Relaxed crystal structures

LuRuGa3 (Pm-3m), relaxed in r2SCAN:
{"group": "Pm-3m", "cell": {"a": 6.317}, "sites": [["Lu", "3c", 0, 0.5, 0.5], ["Ru", "3d", 0.5, 0, 0], ["Ga", "1b", 0.5, 0.5, 0.5], ["Ga", "8g", 0.2125, 0.2125, 0.2125]]}

LuOsGa3 (Pm-3m), relaxed in r2SCAN:
{"group": "Pm-3m", "cell": {"a": 6.326}, "sites": [["Lu", "3c", 0, 0.5, 0.5], ["Os", "3d", 0.5, 0, 0], ["Ga", "1b", 0.5, 0.5, 0.5], ["Ga", "8g", 0.2127, 0.2127, 0.2127]]}

ScRuGa3 (Pm-3m), relaxed in r2SCAN:
{"group": "Pm-3m", "cell": {"a": 6.218}, "sites": [["Sc", "3c", 0, 0.5, 0.5], ["Ru", "3d", 0.5, 0, 0], ["Ga", "1b", 0.5, 0.5, 0.5], ["Ga", "8g", 0.2184, 0.2184, 0.2184]]}

ScIrGa3 (Pm-3m), relaxed in r2SCAN:
{"group": "Pm-3m", "cell": {"a": 6.229}, "sites": [["Sc", "3c", 0, 0.5, 0.5], ["Ir", "3d", 0.5, 0, 0], ["Ga", "1b", 0.5, 0.5, 0.5], ["Ga", "8g", 0.2178, 0.2178, 0.2178]]}

MgIrGa3 (Pm-3m), relaxed in r2SCAN:
{"group": "Pm-3m", "cell": {"a": 6.207}, "sites": [["Mg", "3c", 0, 0.5, 0.5], ["Ir", "3d", 0.5, 0, 0], ["Ga", "1b", 0.5, 0.5, 0.5], ["Ga", "8g", 0.2229, 0.2229, 0.2229]]}

Mg3Ir4Ga8 (Pm-3m), relaxed in r2SCAN:
{"group": "Pm-3m", "cell": {"a": 6.134}, "sites": [["Mg", "3c", 0, 0.5, 0.5], ["Ir", "3d", 0.5, 0, 0], ["Ir", "1b", 0.5, 0.5, 0.5], ["Ga", "8g", 0.2291, 0.2291, 0.2291]]}

HfRuGa3 (Pm-3m), relaxed in r2SCAN:
{"group": "Pm-3m", "cell": {"a": 6.204}, "sites": [["Hf", "3c", 0, 0.5, 0.5], ["Ru", "3d", 0.5, 0, 0], ["Ga", "1b", 0.5, 0.5, 0.5], ["Ga", "8g", 0.215, 0.215, 0.215]]}

Li3Ir4Ga8 (Pm-3m), relaxed in r2SCAN:
{"group": "Pm-3m", "cell": {"a": 5.994}, "sites": [["Li", "3c", 0, 0.5, 0.5], ["Ir", "3d", 0.5, 0, 0], ["Ir", "1b", 0.5, 0.5, 0.5], ["Ga", "8g", 0.2428, 0.2428, 0.2428]]}

Rh7Ga8 (Pm-3m), relaxed in r2SCAN:
{"group": "Pm-3m", "cell": {"a": 5.965}, "sites": [["Rh", "3c", 0, 0.5, 0.5], ["Rh", "3d", 0.5, 0, 0], ["Rh", "1b", 0.5, 0.5, 0.5], ["Ga", "8g", 0.2443, 0.2443, 0.2443]]}

Rh7Ga8H (P4mm), no spin, relaxed in r2SCAN:
{"group": "P4mm", "cell": {"a": 6.012, "c": 5.949}, "sites": [["Rh", "2c", 0.5, 0, 0.5], ["Rh", "1b", 0.5, 0.5, -0.0077], ["Rh", "2c", 0.5, 0, -0.0013], ["Rh", "1a", 0, 0, 0.4797], ["Rh", "1b", 0.5, 0.5, 0.5031], ["Ga", "4d", 0.2535, 0.2535, 0.2436], ["Ga", "4d", 0.2399, 0.2399, 0.7559], ["H", "1a", 0, 0, 0.2065]]}

Rh7Ga8 (R-3m), relaxed in r2SCAN:
{"group": "R-3m", "cell": {"a": 4.218, "c": 41.377}, "sites": [["Ga", "6c", 0, 0, 0.0579], ["Rh", "6c", 0, 0, 0.1252], ["Ga", "6c", 0, 0, 0.1878], ["Rh", "6c", 0, 0, 0.2495], ["Ga", "6c", 0, 0, 0.3157], ["Rh", "6c", 0, 0, 0.3765], ["Ga", "6c", 0, 0, 0.4371], ["Rh", "3b", 0, 0, 0.5]]}

Rh7Ga8 (I4/mmm), relaxed in r2SCAN:
{"group": "I4/mmm", "cell": {"a": 3.043, "c": 44.484}, "sites": [["Rh", "2a", 0, 0, 0], ["Rh", "4e", 0, 0, 0.0667], ["Rh", "4e", 0, 0, 0.1335], ["Rh", "4e", 0, 0, 0.2009], ["Ga", "4e", 0, 0, 0.4666], ["Ga", "4e", 0, 0, 0.3999], ["Ga", "4e", 0, 0, 0.3331], ["Ga", "4e", 0, 0, 0.2683]]}
